Relaxed structures: P63mc MoN(11-20) on I4/mmm In(101)

1 cell of MoN(11-20) on 6 of In(101), with [0001] along [1-3-1]; the film is strained by +1.8% and +0.3% in the plane and −0.7% along its normal. The learned potential PET-MAD placed the film on the substrate, for up to three pairs of terminations. DFT then relaxed up to 6 Å on each side of the interface, with the rest of the substrate held and the rest of the film rigid, and the same atoms of each slab alone.

The interface (30 In, 40 Mo and 40 N atoms), relaxed in r2SCAN+rVV10:
110
Lattice="4.9605 2.8819 0 -4.9605 8.6457 0 0 0 40.32" pbc="T T F"
In 1.653 1.05 7.324
In 0 3.932 7.324
In 3.307 3.932 7.324
In -1.653 6.814 7.324
In 1.653 6.814 7.324
In 0 9.696 7.324
In 0 0.064 10.032
In -1.653 2.946 10.032
In 1.654 2.946 10.032
In -3.307 5.828 10.032
In 0 5.828 10.032
In -1.653 8.71 10.032
In 0 1.969 12.662
In 3.307 1.969 12.662
In -1.654 4.851 12.662
In 1.654 4.851 12.662
In -3.307 7.733 12.662
In 0 7.733 12.662
In 1.57 1.097 15.194
In -0.062 4.012 15.23
In 1.718 6.673 15.233
In 0 9.564 15.195
In 3.341 3.781 15.595
In -1.759 6.895 15.554
In 1.444 7.264 18.125
In -3.275 9.568 18.058
In -0.133 9.865 18.059
In 0.259 3.622 18.156
In 3.102 4.435 18.574
In -1.414 6.471 18.56
N 3.751 3.26 20.423
N -2.067 7.636 20.424
N 0.409 3.38 20.549
Mo -1.624 3.924 20.496
Mo 0.766 5.533 20.481
N 1.306 7.549 20.549
Mo -4.07 8.18 20.51
Mo -1.738 9.878 20.52
Mo 2.092 3.164 21.707
Mo -2.982 6.235 21.714
N 1.515 1.057 21.78
Mo -0.479 1.905 21.83
N -0.937 5.416 21.797
N 2.393 5.351 21.786
Mo -0.403 7.519 21.824
N -0.109 9.686 21.791
N 0.458 3.323 23.219
N 3.72 3.267 23.196
Mo -1.633 3.89 23.17
Mo 0.74 5.511 23.223
N -2.076 7.626 23.205
N 1.306 7.613 23.22
Mo -4.122 8.22 23.246
Mo -1.74 9.837 23.191
Mo -0.516 1.914 24.539
Mo -0.392 7.477 24.544
N 1.54 1.06 24.633
N -0.971 5.368 24.618
N 2.391 5.382 24.62
Mo -2.998 6.25 24.646
N -0.149 9.671 24.623
Mo 2.079 3.144 24.659
N 0.417 3.279 26.029
N 3.783 3.297 26.03
Mo 0.72 5.52 25.976
N 1.26 7.601 26.032
N -2.024 7.653 26.03
Mo -4.139 8.168 25.981
Mo -1.633 3.848 26.084
Mo -1.791 9.844 26.077
Mo 2.09 3.144 27.41
N 2.341 5.335 27.446
N -0.925 5.394 27.445
Mo -2.988 6.262 27.404
N 1.501 1.045 27.46
Mo -0.515 1.925 27.499
Mo -0.377 7.468 27.495
N -0.088 9.691 27.456
Mo -1.652 3.853 28.844
Mo -1.778 9.833 28.841
N 0.452 3.313 28.873
N 3.731 3.277 28.873
Mo 0.707 5.51 28.944
N -2.063 7.614 28.876
N 1.292 7.62 28.878
Mo -4.143 8.188 28.956
Mo -0.496 1.909 30.242
N 1.563 1.069 30.295
Mo 2.09 3.158 30.272
N -0.974 5.363 30.305
N 2.389 5.378 30.292
Mo -2.991 6.234 30.283
Mo -0.401 7.483 30.255
N -0.14 9.677 30.307
N 0.397 3.318 31.692
N 3.752 3.252 31.7
Mo 0.754 5.46 31.707
N -2.072 7.643 31.721
N 1.266 7.577 31.712
Mo -4.162 8.242 31.691
Mo -1.665 3.951 31.924
Mo -1.711 9.778 31.929
Mo -0.517 1.866 32.888
Mo 2.032 3.181 32.88
Mo -3.043 6.197 32.896
Mo -0.449 7.442 32.907
N 1.498 1.206 33.085
N 2.475 5.266 33.086
N -0.978 5.509 33.082
N -0.023 9.592 33.078

The strained slab of P63mc MoN(11-20) alone (40 Mo and 40 N atoms), relaxed in r2SCAN+rVV10:
80
Lattice="4.9605 2.8819 0 -4.9605 8.6457 0 0 0 25.92" pbc="T T F"
N 3.797 3.192 6.691
N 0.381 3.441 6.675
N 1.346 7.53 6.668
N -2.111 7.752 6.678
Mo -1.529 3.895 6.831
Mo 0.764 5.669 6.817
Mo -4.015 8.187 6.797
Mo -1.717 9.95 6.804
Mo 2.037 3.233 7.838
Mo -2.959 6.206 7.861
N 1.483 1.093 7.973
Mo -0.476 1.868 7.989
N 2.355 5.338 7.966
N -0.973 5.424 7.986
Mo -0.426 7.572 7.992
N -0.103 9.675 7.994
N 0.461 3.329 9.404
N 3.702 3.291 9.412
Mo -1.641 3.895 9.393
Mo 0.72 5.531 9.429
N -2.076 7.628 9.419
N 1.294 7.649 9.411
Mo -4.131 8.206 9.421
Mo -1.772 9.872 9.383
N 1.54 1.068 10.835
Mo -0.531 1.927 10.755
N -0.973 5.366 10.826
N 2.369 5.403 10.831
Mo -0.402 7.487 10.77
N -0.163 9.707 10.824
Mo 2.064 3.164 10.883
Mo -3.01 6.269 10.869
N 0.409 3.295 12.248
N 3.775 3.313 12.249
Mo 0.711 5.535 12.195
N -2.032 7.669 12.248
Mo -4.148 8.183 12.2
Mo -1.641 3.864 12.303
N 1.251 7.617 12.251
Mo -1.799 9.859 12.295
Mo 2.082 3.159 13.628
Mo -2.996 6.277 13.622
N 1.492 1.06 13.679
Mo -0.524 1.941 13.717
N -0.934 5.409 13.664
N 2.333 5.35 13.665
Mo -0.386 7.483 13.714
N -0.097 9.707 13.675
N 0.444 3.328 15.091
N 3.723 3.292 15.091
Mo -1.66 3.869 15.062
N -2.072 7.63 15.095
N 1.283 7.635 15.097
Mo -1.786 9.849 15.059
Mo 0.698 5.526 15.162
Mo -4.151 8.204 15.175
N 1.554 1.084 16.514
Mo -0.505 1.925 16.46
Mo 2.082 3.173 16.49
N -0.983 5.378 16.523
N 2.381 5.393 16.511
Mo -3 6.249 16.502
Mo -0.41 7.499 16.473
N -0.149 9.693 16.526
N 0.388 3.333 17.911
N 3.744 3.268 17.919
Mo 0.746 5.475 17.925
N 1.257 7.592 17.931
N -2.081 7.658 17.94
Mo -4.171 8.258 17.91
Mo -1.674 3.966 18.143
Mo -1.72 9.794 18.148
Mo -0.526 1.881 19.107
Mo 2.024 3.196 19.099
Mo -3.052 6.213 19.114
Mo -0.458 7.457 19.126
N 1.489 1.221 19.304
N 2.467 5.281 19.305
N -0.987 5.524 19.301
N -0.031 9.608 19.296

The interface (30 In, 40 Mo and 40 N atoms), relaxed in r2SCAN+rVV10:
110
Lattice="4.9605 2.8819 0 -4.9605 8.6457 0 0 0 40.32" pbc="T T F"
In 1.653 1.05 7.321
In 0 3.932 7.321
In 3.307 3.932 7.321
In -1.653 6.814 7.321
In 1.653 6.814 7.321
In 0 9.696 7.321
In 0 0.064 10.028
In -1.653 2.946 10.028
In 1.654 2.946 10.028
In -3.307 5.828 10.028
In 0 5.828 10.028
In -1.653 8.71 10.028
In 0 1.969 12.659
In 3.307 1.969 12.659
In -1.654 4.851 12.659
In 1.654 4.851 12.659
In -3.307 7.733 12.659
In 0 7.733 12.659
In -0.025 3.807 15.197
In 1.566 6.869 15.189
In -3.265 9.583 15.238
In -0.075 9.8 15.217
In 3.174 4.024 15.55
In -1.634 6.692 15.59
In 1.399 1.572 18.127
In -0.191 4.174 18.054
In 1.617 6.761 18.055
In 0.183 9.452 18.142
In 3.503 3.659 18.563
In -1.926 7.369 18.563
N 2.833 4.826 20.421
N -1.272 6.209 20.42
N 1.257 1.854 20.542
Mo -1.807 4.195 20.504
Mo 0.817 5.379 20.519
Mo -4.249 8.462 20.49
N 0.341 9.203 20.549
Mo -1.672 9.742 20.473
Mo 1.918 3.429 21.7
Mo -2.938 6.117 21.701
Mo -0.453 1.818 21.819
N 3.951 2.598 21.782
N -0.183 3.979 21.778
N 1.468 6.896 21.784
Mo -0.544 7.728 21.831
N -2.622 8.31 21.793
N 1.236 1.929 23.215
Mo -1.799 4.138 23.238
N 2.817 4.8 23.191
Mo 0.781 5.403 23.19
N -1.295 6.215 23.202
Mo -4.284 8.469 23.167
N 0.394 9.167 23.216
Mo -1.703 9.727 23.223
Mo -0.466 1.783 24.534
Mo -0.574 7.755 24.535
N 3.969 2.581 24.617
N -0.171 4.006 24.629
N 1.441 6.875 24.621
N -2.68 8.301 24.613
Mo 1.893 3.437 24.655
Mo -2.934 6.098 24.652
N 1.182 1.908 26.018
Mo -1.833 4.157 25.983
N 2.877 4.848 26.019
N -1.244 6.256 26.034
N 0.346 9.137 26.029
Mo -1.716 9.685 25.977
Mo 0.773 5.376 26.072
Mo -4.326 8.479 26.068
N 3.915 2.563 27.449
Mo 1.916 3.456 27.4
N -0.199 3.971 27.449
Mo -2.942 6.104 27.395
N -2.64 8.345 27.448
Mo -0.432 1.78 27.496
N 1.478 6.905 27.451
Mo -0.59 7.776 27.503
Mo 0.757 5.373 28.84
Mo -4.321 8.476 28.841
N 1.224 1.933 28.866
Mo -1.837 4.137 28.944
N 2.832 4.807 28.865
N -1.3 6.233 28.873
N 0.385 9.154 28.875
Mo -1.721 9.707 28.947
Mo -0.457 1.806 30.238
Mo -0.572 7.746 30.249
N 3.97 2.587 30.292
Mo 1.916 3.437 30.262
N -0.152 4.016 30.289
Mo -2.945 6.113 30.285
N 1.446 6.877 30.305
N -2.687 8.308 30.307
N 1.195 1.879 31.689
Mo -1.796 4.091 31.692
N 2.819 4.835 31.693
N -1.273 6.213 31.711
N 0.339 9.153 31.715
Mo -1.737 9.763 31.695
Mo 0.748 5.463 31.926
Mo -4.244 8.413 31.938
Mo -0.5 1.835 32.885
Mo 1.925 3.368 32.867
Mo -2.993 6.081 32.896
Mo -0.622 7.715 32.9
N 3.921 2.725 33.09
N -0.062 3.892 33.084
N 1.434 7.019 33.08
N -2.563 8.23 33.076

The strained slab of P63mc MoN(11-20) alone (40 Mo and 40 N atoms), relaxed in r2SCAN+rVV10:
80
Lattice="4.9605 2.8819 0 -4.9605 8.6457 0 0 0 25.92" pbc="T T F"
N 1.279 1.828 6.664
N 2.777 4.932 6.687
N -1.221 6.144 6.667
N 0.324 9.272 6.662
Mo -1.794 4.272 6.793
Mo 0.868 5.395 6.804
Mo -4.25 8.59 6.82
Mo -1.575 9.704 6.814
Mo 1.928 3.377 7.828
Mo -2.974 6.183 7.846
Mo -0.502 1.87 7.98
N 3.904 2.598 7.966
N -0.185 3.961 7.97
N 1.443 6.937 7.988
Mo -0.531 7.707 7.998
N -2.652 8.301 7.979
N 1.223 1.956 9.398
Mo -1.833 4.164 9.412
N 2.812 4.8 9.405
Mo 0.778 5.385 9.383
N -1.31 6.239 9.414
Mo -4.3 8.486 9.387
N 0.401 9.171 9.405
Mo -1.715 9.732 9.428
Mo -0.588 7.766 10.748
Mo -0.478 1.79 10.751
N 3.958 2.578 10.826
N -0.182 4.028 10.831
N 1.448 6.871 10.821
N -2.698 8.327 10.818
Mo 1.886 3.438 10.875
Mo -2.943 6.104 10.872
N 1.174 1.917 12.236
Mo -1.841 4.167 12.201
N 2.869 4.858 12.237
N 0.337 9.147 12.247
Mo -1.724 9.694 12.194
Mo 0.765 5.386 12.29
N -1.252 6.266 12.252
Mo -4.334 8.489 12.286
Mo 1.908 3.466 13.618
Mo -2.951 6.114 13.613
Mo -0.44 1.79 13.713
N 3.907 2.573 13.667
N -0.207 3.981 13.666
N 1.47 6.914 13.669
Mo -0.599 7.785 13.721
N -2.648 8.355 13.666
N 1.216 1.942 15.084
N 2.824 4.817 15.083
Mo 0.749 5.383 15.057
N -1.308 6.242 15.09
Mo -4.329 8.486 15.059
N 0.377 9.164 15.093
Mo -1.845 4.147 15.162
Mo -1.729 9.716 15.164
Mo -0.465 1.816 16.456
N 3.962 2.597 16.51
Mo 1.908 3.447 16.48
N -0.16 4.026 16.506
Mo -2.953 6.123 16.503
N 1.438 6.886 16.523
Mo -0.58 7.756 16.467
N -2.695 8.318 16.525
N 1.187 1.889 17.907
Mo -1.804 4.101 17.91
N 2.811 4.844 17.91
N -1.281 6.222 17.929
N 0.33 9.162 17.933
Mo -1.745 9.773 17.912
Mo 0.74 5.473 18.144
Mo -4.252 8.422 18.156
Mo -0.508 1.844 19.102
Mo 1.917 3.377 19.085
Mo -3.001 6.091 19.114
Mo -0.63 7.725 19.118
N 3.913 2.735 19.308
N -0.07 3.902 19.302
N 1.426 7.029 19.298
N -2.571 8.24 19.294

The interface (30 In, 40 Mo and 40 N atoms), relaxed in r2SCAN+rVV10:
110
Lattice="4.9605 2.8819 0 -4.9605 8.6457 0 0 0 40.32" pbc="T T F"
In 1.653 1.05 6.958
In 0 3.932 6.958
In 3.307 3.932 6.958
In -1.653 6.814 6.958
In 1.653 6.814 6.958
In 0 9.696 6.958
In 0 0.064 9.666
In -1.653 2.946 9.666
In 1.654 2.946 9.666
In -3.307 5.828 9.666
In 0 5.828 9.666
In -1.653 8.71 9.666
In 0 1.969 12.297
In 3.307 1.969 12.297
In -1.654 4.851 12.297
In 1.654 4.851 12.297
In -3.307 7.733 12.297
In 0 7.733 12.297
In 3.304 3.874 14.831
In 0.042 3.823 14.88
In -1.978 6.469 15.02
In -0.412 9.383 15.022
In 1.28 6.739 15.084
In -3.537 9.168 15.109
In 1.809 2.553 17.211
In 3.152 5.877 17.244
In -0.301 5.851 17.694
In 0.028 10.979 17.719
In -1.505 8.306 19.047
In 1.573 8.731 19.031
N -0.301 0.718 19.538
N 0.584 4.922 19.543
Mo -0.014 2.902 19.558
Mo 2.619 4.067 19.558
N 1.64 2.656 20.793
N 3.226 5.651 20.791
Mo -1.122 4.832 20.855
N -0.85 7.002 20.934
Mo -1.234 10.794 20.859
Mo 1.192 6.425 20.991
Mo -3.691 9.155 21.001
N 0.777 9.985 20.956
Mo 0.032 2.81 22.201
N -2.798 4.991 22.239
Mo 0.079 8.411 22.221
N -1.941 9.261 22.24
N 4.588 3.526 22.274
Mo 2.551 4.192 22.256
N 0.476 4.921 22.263
Mo -2.514 7.158 22.315
Mo 3.663 2.137 23.641
Mo -1.184 4.804 23.64
Mo -3.656 9.171 23.644
N 1.573 2.697 23.656
N 3.274 5.607 23.655
Mo 1.212 6.425 23.652
N -0.829 7.043 23.673
N 0.736 9.931 23.683
Mo 2.554 4.085 25.041
Mo -2.516 7.169 25.015
N -0.349 0.638 25.078
Mo -0.06 2.862 25.117
N 0.488 4.936 25.067
N -2.778 4.995 25.068
Mo 0.078 8.404 25.121
N -1.938 9.285 25.083
Mo 1.222 6.484 26.449
Mo -3.637 9.133 26.444
N 1.626 2.728 26.497
Mo -1.127 4.809 26.545
N 3.22 5.591 26.498
N -0.894 6.999 26.498
N 0.783 9.933 26.5
Mo 3.676 2.159 26.552
N -0.298 0.672 27.914
Mo -0.047 2.863 27.878
N -2.829 4.961 27.924
N 0.542 4.962 27.928
Mo 0.07 8.39 27.871
N -1.993 9.259 27.913
Mo 2.559 4.081 27.967
Mo -2.54 7.185 27.963
N 1.596 2.693 29.344
Mo -1.163 4.85 29.301
N 3.273 5.616 29.346
N -0.843 7.054 29.326
N 0.758 9.914 29.322
Mo -1.259 10.761 29.293
Mo 1.226 6.499 29.372
Mo -3.609 9.132 29.362
N -0.359 0.649 30.703
Mo 2.515 4.124 30.732
N 0.497 4.908 30.706
Mo -0.029 2.802 30.765
N -2.821 4.974 30.837
Mo -2.538 7.168 30.776
N -1.969 9.243 30.83
Mo 0.065 8.388 30.887
Mo 1.177 6.309 32.03
N -0.817 6.948 32.049
Mo -3.783 9.174 32.032
N 0.727 9.999 32.039
Mo -1.063 4.876 32.075
Mo -1.177 10.828 32.054
N 1.687 2.625 32.228
N 3.231 5.7 32.234
Mo 0.019 2.901 33.34
Mo 2.632 4.105 33.344
N -0.389 0.728 33.443
N 0.57 4.836 33.451

The strained slab of P63mc MoN(11-20) alone (40 Mo and 40 N atoms), relaxed in r2SCAN+rVV10:
80
Lattice="4.9605 2.8819 0 -4.9605 8.6457 0 0 0 28" pbc="T T F"
N 0.561 4.832 7.035
N -0.4 0.741 7.054
Mo 0.069 2.975 7.144
Mo 2.72 4.119 7.157
N 1.703 2.591 8.232
N 3.23 5.724 8.254
Mo -1.088 4.877 8.44
Mo 1.172 6.355 8.44
N -0.8 6.992 8.441
Mo -3.757 9.154 8.455
N 0.763 10.003 8.458
Mo -1.193 10.802 8.472
Mo 0.085 8.418 9.62
Mo 0.025 2.826 9.716
N -2.81 4.987 9.684
N -1.955 9.249 9.693
N -0.333 0.677 9.775
Mo 2.554 4.18 9.757
N 0.526 4.93 9.766
Mo -2.506 7.163 9.757
Mo -1.176 4.839 11.135
N 3.3 5.625 11.148
Mo 1.221 6.469 11.133
Mo -3.62 9.153 11.149
N 1.605 2.709 11.152
N -0.811 7.075 11.162
N 0.77 9.926 11.165
Mo -1.26 10.769 11.151
Mo -2.495 7.183 12.514
N -0.326 0.649 12.577
Mo -0.037 2.873 12.616
Mo 2.579 4.09 12.572
N 0.511 4.947 12.566
N -2.755 5.006 12.568
Mo 0.101 8.415 12.62
N -1.915 9.295 12.582
Mo 1.245 6.495 13.948
Mo -3.614 9.143 13.944
N 1.649 2.738 13.996
Mo -1.104 4.819 14.044
N 3.243 5.602 13.997
N -0.871 7.01 13.997
N 0.806 9.944 13.999
Mo 3.699 2.169 14.052
N -0.275 0.683 15.413
Mo -0.024 2.873 15.377
N -2.806 4.972 15.423
N 0.565 4.973 15.428
Mo 0.093 8.401 15.371
N -1.969 9.269 15.412
Mo 2.582 4.092 15.466
Mo -2.517 7.195 15.462
N 1.619 2.704 16.844
Mo -1.14 4.861 16.8
N 3.296 5.627 16.846
N -0.82 7.064 16.825
N 0.781 9.925 16.822
Mo -1.236 10.771 16.792
Mo 1.249 6.51 16.871
Mo -3.586 9.142 16.861
N -0.336 0.659 18.203
Mo 2.538 4.135 18.231
N 0.52 4.919 18.205
Mo -0.006 2.813 18.264
N -2.798 4.985 18.337
Mo -2.515 7.179 18.276
N -1.946 9.253 18.329
Mo 0.088 8.398 18.386
Mo 1.2 6.319 19.529
N -0.794 6.958 19.549
Mo -3.76 9.185 19.531
N 0.75 10.01 19.539
Mo -1.04 4.887 19.574
Mo -1.154 10.838 19.553
N 1.71 2.636 19.727
N 3.254 5.71 19.733
Mo 0.042 2.912 20.839
Mo 2.655 4.116 20.843
N -0.366 0.738 20.942
N 0.593 4.847 20.95
